Relaxed structures: P6222 TaGe2(0001) on P63mc CuI(0001)A

3 cells of TaGe2(0001) on 4 of CuI(0001)A, with [01-10] along [11-20]; the film is strained by −1.6% and −1.6% in the plane and +0.9% along its normal. The learned potential PET-MAD placed the film on the substrate, for up to three pairs of terminations. DFT then relaxed up to 6 Å on each side of the interface, with the rest of the substrate held and the rest of the film rigid, and the same atoms of each slab alone.

The interface (28 Cu, 36 Ge, 28 I and 18 Ta atoms), relaxed in r2SCAN+rVV10:
110
Lattice="8.4318 0 0 -4.2159 7.3022 0 0 0 50.4" pbc="T T F"
I 2.117 1.136 7.381
I -0.049 4.907 7.37
I 4.294 4.907 7.392
I 6.332 1.219 7.454
Cu 2.114 3.651 8.108
Cu -0.004 2.416 8.343
Cu 4.243 2.422 8.345
Cu 2.125 6.109 8.349
Cu -2.081 6.076 8.51
I 0 2.435 10.977
I 4.213 2.435 10.979
I -2.109 6.086 11.047
I 2.106 6.084 10.978
Cu 2.108 1.217 11.886
Cu 6.324 1.217 11.886
Cu 0 4.868 11.886
Cu 4.216 4.868 11.886
I 2.108 1.217 14.469
I 6.324 1.217 14.469
I 0 4.868 14.469
I 4.216 4.868 14.469
Cu 0 2.434 15.368
Cu 4.216 2.434 15.368
Cu -2.108 6.085 15.368
Cu 2.108 6.085 15.368
I 0 2.434 17.951
I 4.216 2.434 17.951
I -2.108 6.085 17.951
I 2.108 6.085 17.951
Cu 2.108 1.217 18.85
Cu 6.324 1.217 18.85
Cu 0 4.868 18.85
Cu 4.216 4.868 18.85
I 2.108 1.217 21.433
I 6.324 1.217 21.433
I 0 4.868 21.433
I 4.216 4.868 21.433
Cu 0 2.434 22.332
Cu 4.216 2.434 22.332
Cu -2.108 6.085 22.332
Cu 2.108 6.085 22.332
I 0.025 2.394 24.906
I 4.201 2.411 24.918
I -2.087 6.095 24.914
I 2.121 6.062 24.902
Cu 2.111 1.205 25.84
Cu 6.325 1.221 25.768
Cu -0.002 4.83 25.772
Cu 4.253 4.855 25.771
I 6.322 1.165 28.296
I -0.037 4.772 28.292
I 4.235 4.835 28.311
I 2.078 1.163 28.631
Cu 4.396 2.495 29.608
Cu -0.2 2.502 29.776
Cu -2.157 5.749 29.774
Ge 4.801 1.129 31.607
Ge 7.428 1.088 31.599
Ta 2.054 1.216 31.646
Ge 0.892 3.693 31.588
Ge 3.526 3.662 31.602
Ge -0.618 5.907 31.593
Ge 4.67 6.22 31.554
Ta 6.219 3.537 31.76
Ta 2.038 6.046 31.885
Ge -1.446 7.23 33.849
Ge 1.28 2.393 33.883
Ge 7.021 2.367 33.918
Ge 5.507 4.864 33.871
Ta 4.147 2.384 33.99
Ta -0.07 4.807 34.002
Ge 2.797 4.792 33.975
Ge 1.265 7.276 33.978
Ta 4.134 7.264 34.019
Ge 3.444 1.135 36.21
Ge 0.626 1.201 36.226
Ta 6.247 1.172 36.235
Ge -0.771 3.569 36.223
Ta 2.038 3.593 36.229
Ge 4.845 3.637 36.206
Ta -2.183 6.041 36.208
Ge 3.449 6.006 36.232
Ge 0.613 6.063 36.228
Ge 4.832 1.144 38.487
Ta 2.034 1.167 38.484
Ge 7.668 1.189 38.487
Ge 0.616 3.579 38.487
Ge 3.453 3.623 38.487
Ta 6.25 3.601 38.484
Ta 2.034 6.035 38.484
Ge 4.832 6.013 38.487
Ge -0.763 6.057 38.487
Ge 1.294 2.354 40.744
Ta 4.144 2.382 40.722
Ge 6.996 2.411 40.739
Ta -0.072 4.816 40.722
Ge 2.78 4.845 40.739
Ge 5.51 4.788 40.744
Ge 1.294 7.222 40.744
Ta 4.144 7.25 40.722
Ge -1.436 7.279 40.739
Ta 6.255 1.169 42.849
Ta 2.04 3.603 42.849
Ta -2.176 6.037 42.849
Ge 0.64 1.145 43.103
Ge 3.432 1.196 43.1
Ge -0.784 3.63 43.1
Ge 4.856 3.579 43.103
Ge 0.64 6.013 43.103
Ge 3.432 6.064 43.1

The strained slab of P6222 TaGe2(0001) alone (36 Ge and 18 Ta atoms), relaxed in r2SCAN+rVV10:
54
Lattice="8.4318 0 0 -4.2159 7.3022 0 0 0 25.6" pbc="T T F"
Ge 4.544 6.499 6.613
Ge 3.677 3.197 6.696
Ge -0.721 1.402 6.901
Ge 4.747 0.936 6.961
Ge 0.967 3.709 7.007
Ge -0.984 5.845 7.03
Ta 2.029 1.131 7.311
Ta 6.199 3.5 7.272
Ta 2.042 6.089 7.28
Ge 2.819 4.737 9.322
Ge 5.488 4.865 9.322
Ge 7.025 2.347 9.379
Ge 1.292 2.42 9.389
Ta 4.158 2.353 9.398
Ge -1.415 7.167 9.386
Ta 4.158 7.247 9.374
Ge 1.287 7.27 9.395
Ta -0.041 4.8 9.47
Ge 4.845 3.624 11.627
Ge 3.452 5.996 11.627
Ge 3.449 1.131 11.66
Ge 0.627 1.175 11.655
Ta 6.253 1.16 11.679
Ge -0.77 3.558 11.669
Ta 2.039 3.599 11.684
Ta -2.18 6.018 11.687
Ge 0.633 6.055 11.671
Ge 4.836 1.131 13.931
Ta 2.038 1.154 13.928
Ge 7.672 1.175 13.931
Ge 0.62 3.565 13.931
Ge 3.456 3.609 13.931
Ta 6.254 3.588 13.928
Ge -0.759 6.043 13.931
Ta 2.038 6.022 13.928
Ge 4.836 5.999 13.931
Ge 1.298 2.34 16.189
Ta 4.148 2.368 16.166
Ge 7 2.398 16.183
Ta -0.068 4.802 16.166
Ge 2.784 4.832 16.183
Ge 5.513 4.774 16.189
Ge 1.298 7.208 16.189
Ta 4.148 7.236 16.166
Ge -1.432 7.266 16.183
Ta 6.259 1.156 18.293
Ta 2.043 3.59 18.293
Ta -2.172 6.024 18.293
Ge 0.644 1.131 18.547
Ge 3.436 1.183 18.544
Ge -0.78 3.617 18.544
Ge 4.86 3.566 18.547
Ge 0.644 6 18.547
Ge 3.436 6.051 18.544

The interface (28 Cu, 36 Ge, 28 I and 18 Ta atoms), relaxed in r2SCAN+rVV10:
110
Lattice="8.4318 0 0 -4.2159 7.3022 0 0 0 51.84" pbc="T T F"
I 2.118 1.129 6.72
I -0.067 4.915 6.721
I 4.31 4.908 6.722
Cu -2.094 6.086 7.83
Cu 0.807 2.893 7.963
Cu 3.43 2.89 7.968
Cu 2.121 5.162 7.964
I 0.019 2.446 10.375
I 4.207 2.445 10.377
I -2.103 6.089 10.391
I 2.113 6.071 10.375
Cu 6.332 1.219 11.246
Cu 2.115 1.213 11.282
Cu 0.001 4.875 11.282
Cu 4.229 4.874 11.282
I 2.108 1.217 13.859
I 6.324 1.217 13.859
I 0 4.868 13.859
I 4.216 4.868 13.859
Cu 0 2.434 14.758
Cu 4.216 2.434 14.758
Cu -2.108 6.085 14.758
Cu 2.108 6.085 14.758
I 0 2.434 17.341
I 4.216 2.434 17.341
I -2.108 6.085 17.341
I 2.108 6.085 17.341
Cu 2.108 1.217 18.24
Cu 6.324 1.217 18.24
Cu 0 4.868 18.24
Cu 4.216 4.868 18.24
I 2.108 1.217 20.823
I 6.324 1.217 20.823
I 0 4.868 20.823
I 4.216 4.868 20.823
Cu 0 2.434 21.722
Cu 4.216 2.434 21.722
Cu -2.108 6.085 21.722
Cu 2.108 6.085 21.722
I 0 2.434 24.305
I 4.216 2.434 24.305
I -2.108 6.085 24.305
I 2.108 6.085 24.305
Cu 2.216 1.155 25.511
Cu 6.396 1.18 25.461
Cu 0.066 4.824 25.463
Cu 4.31 4.816 25.52
Cu -0.685 2.829 27.005
Cu 3.511 2.86 26.993
Cu -2.824 6.485 26.997
Cu 1.423 6.479 26.955
I 5.647 1.588 27.924
I -0.658 5.264 27.933
I 1.448 1.601 27.978
I 3.535 5.265 28.033
I -0.667 2.754 30.837
Ge -3.071 7.1 32.986
Ge 4.679 2.7 33.412
Ge 2.073 2.928 33.446
Ge 0.939 5.365 33.439
Ge 6.48 0.462 33.51
Ge -1.925 5.035 33.467
Ta -0.571 2.825 33.611
Ta 3.631 0.302 33.751
Ta 3.61 5.22 33.767
Ge 0.14 1.518 35.76
Ge 2.82 1.625 35.802
Ge -1.344 3.991 35.833
Ge 2.859 6.519 35.842
Ta 5.672 1.58 35.936
Ta 1.51 4.03 35.932
Ge 4.375 3.965 35.855
Ta -2.717 6.437 35.853
Ge 0.152 6.383 35.858
Ge 5.004 0.318 38.139
Ge 2.183 0.375 38.108
Ge 0.79 2.739 38.106
Ta 3.598 2.783 38.146
Ge 6.406 2.81 38.143
Ta -0.615 5.21 38.149
Ge 5.02 5.2 38.119
Ge 2.199 5.258 38.142
Ta 7.816 0.363 38.159
Ge 6.4 0.328 40.405
Ge 0.805 0.372 40.405
Ta 3.602 0.351 40.402
Ta -0.614 2.785 40.402
Ge 2.184 2.762 40.405
Ge 5.02 2.806 40.405
Ge -2.032 5.196 40.405
Ge 0.805 5.24 40.405
Ta 3.602 5.219 40.402
Ta 5.712 1.565 42.64
Ta 1.496 3.999 42.64
Ta -2.72 6.433 42.64
Ge 2.861 1.537 42.662
Ge 0.132 1.595 42.657
Ge -1.354 3.971 42.662
Ge 4.348 4.029 42.657
Ge 2.861 6.405 42.662
Ge 0.132 6.463 42.657
Ta 7.823 0.353 44.767
Ta 3.608 2.787 44.767
Ta -0.608 5.221 44.767
Ge 2.208 0.329 45.021
Ge 5 0.38 45.018
Ge 0.784 2.814 45.018
Ge 6.424 2.763 45.021
Ge 2.208 5.197 45.021
Ge 5 5.248 45.018
